Relaxed structures: Ag(001) on Ta2C(01−12) (anti-CdI2 structure)

The metal film is strained to fit the substrate, and the learned potential PET-MAD placed it. DFT then relaxed the substrate's upper half and the film's two nearest planes, with the rest of the film rigid.

The substrate's slab alone (25 C and 50 Ta atoms), relaxed in r2SCAN+rVV10:
75
Lattice="3.1028 7.2948 0 -12.4113 7.2948 0 0 0 27.1842" pbc="T T F"
Ta -7.756 5.422 5.5
Ta -4.653 5.422 5.5
Ta -1.55 5.422 5.5
Ta 1.553 5.422 5.5
Ta -7.756 12.717 5.5
C -6.204 3.929 5.597
C -3.102 3.929 5.597
C 0.001 3.929 5.597
C -9.307 11.224 5.597
C -6.204 11.224 5.597
Ta -1.55 2.494 6.101
Ta -10.858 9.789 6.101
Ta -7.756 9.789 6.101
Ta -4.653 9.789 6.101
Ta -1.55 9.789 6.101
Ta 0.001 0.162 7.157
Ta -9.308 7.457 7.157
Ta -6.205 7.457 7.157
Ta -3.102 7.457 7.157
Ta 0.001 7.457 7.157
C -7.756 5.945 7.527
C -4.653 5.945 7.527
C -1.551 5.945 7.527
C 1.552 5.945 7.527
C -7.756 13.24 7.527
Ta -6.205 4.449 7.847
Ta -3.102 4.449 7.847
Ta 0.001 4.449 7.847
Ta -9.308 11.744 7.847
Ta -6.205 11.744 7.847
Ta -1.551 2.131 8.99
Ta -10.86 9.426 8.99
Ta -7.757 9.426 8.99
Ta -4.654 9.426 8.99
Ta -1.551 9.426 8.99
C 0 0.624 9.308
C -9.308 7.919 9.308
C -6.206 7.919 9.308
C -3.103 7.919 9.308
C 0 7.919 9.308
Ta -10.86 6.418 9.62
Ta -7.757 6.418 9.62
Ta -4.654 6.418 9.62
Ta -1.551 6.418 9.62
Ta 1.551 6.418 9.62
Ta -6.209 4.1 10.766
Ta -3.107 4.1 10.766
Ta -0.004 4.1 10.766
Ta -9.312 11.395 10.766
Ta -6.209 11.395 10.766
C -1.554 2.602 11.085
C -10.862 9.897 11.085
C -7.759 9.897 11.085
C -4.657 9.897 11.085
C -1.554 9.897 11.085
Ta -0.001 1.089 11.457
Ta -9.309 8.384 11.457
Ta -6.207 8.384 11.457
Ta -3.104 8.384 11.457
Ta -0.001 8.384 11.457
Ta -7.761 6.053 12.512
Ta -4.658 6.053 12.512
Ta -1.556 6.053 12.512
Ta 1.547 6.053 12.512
Ta -7.761 13.348 12.512
C -6.21 4.618 13.013
C -3.107 4.618 13.013
C -0.004 4.618 13.013
C -9.312 11.913 13.013
C -6.21 11.913 13.013
Ta -4.658 3.125 13.11
Ta -1.555 3.125 13.11
Ta -10.863 10.42 13.11
Ta -7.761 10.42 13.11
Ta -4.658 10.42 13.11

The strained film alone (56 Ag atoms), relaxed in r2SCAN+rVV10:
56
Lattice="3.1028 7.2948 0 -12.4113 7.2948 0 0 0 27.1842" pbc="T T F"
Ag 0.414 2.173 15.186
Ag -3.354 3.736 15.186
Ag -0.694 4.778 15.186
Ag -7.121 5.299 15.186
Ag 1.966 5.82 15.186
Ag -4.462 6.341 15.186
Ag -10.889 6.862 15.186
Ag -1.802 7.383 15.186
Ag -8.229 7.904 15.186
Ag 0.857 8.425 15.186
Ag -5.57 8.946 15.186
Ag -2.91 9.989 15.186
Ag -9.338 10.51 15.186
Ag -6.678 11.552 15.186
Ag -0.361 0.349 17.236
Ag -1.469 2.955 17.236
Ag 1.19 3.997 17.236
Ag -5.237 4.518 17.236
Ag -2.577 5.56 17.236
Ag -9.005 6.081 17.236
Ag 0.082 6.602 17.236
Ag -6.345 7.123 17.236
Ag -3.685 8.165 17.236
Ag -10.113 8.686 17.236
Ag -1.026 9.207 17.236
Ag -7.453 9.728 17.236
Ag -4.794 10.77 17.236
Ag -8.561 12.333 17.236
Ag 0.416 2.175 19.319
Ag -3.351 3.738 19.319
Ag -0.692 4.78 19.319
Ag -7.119 5.301 19.319
Ag 1.968 5.823 19.319
Ag -4.46 6.344 19.319
Ag -10.887 6.865 19.319
Ag -1.8 7.386 19.319
Ag -8.227 7.907 19.319
Ag 0.86 8.428 19.319
Ag -5.568 8.949 19.319
Ag -2.908 9.991 19.319
Ag -9.335 10.512 19.319
Ag -6.676 11.554 19.319
Ag -0.359 0.351 21.356
Ag -1.468 2.957 21.356
Ag 1.192 3.999 21.356
Ag -5.235 4.52 21.356
Ag -2.576 5.562 21.356
Ag -9.003 6.083 21.356
Ag 0.084 6.604 21.356
Ag -6.343 7.125 21.356
Ag -3.684 8.167 21.356
Ag -10.111 8.688 21.356
Ag -1.024 9.209 21.356
Ag -7.452 9.73 21.356
Ag -4.792 10.773 21.356
Ag -8.56 12.336 21.356
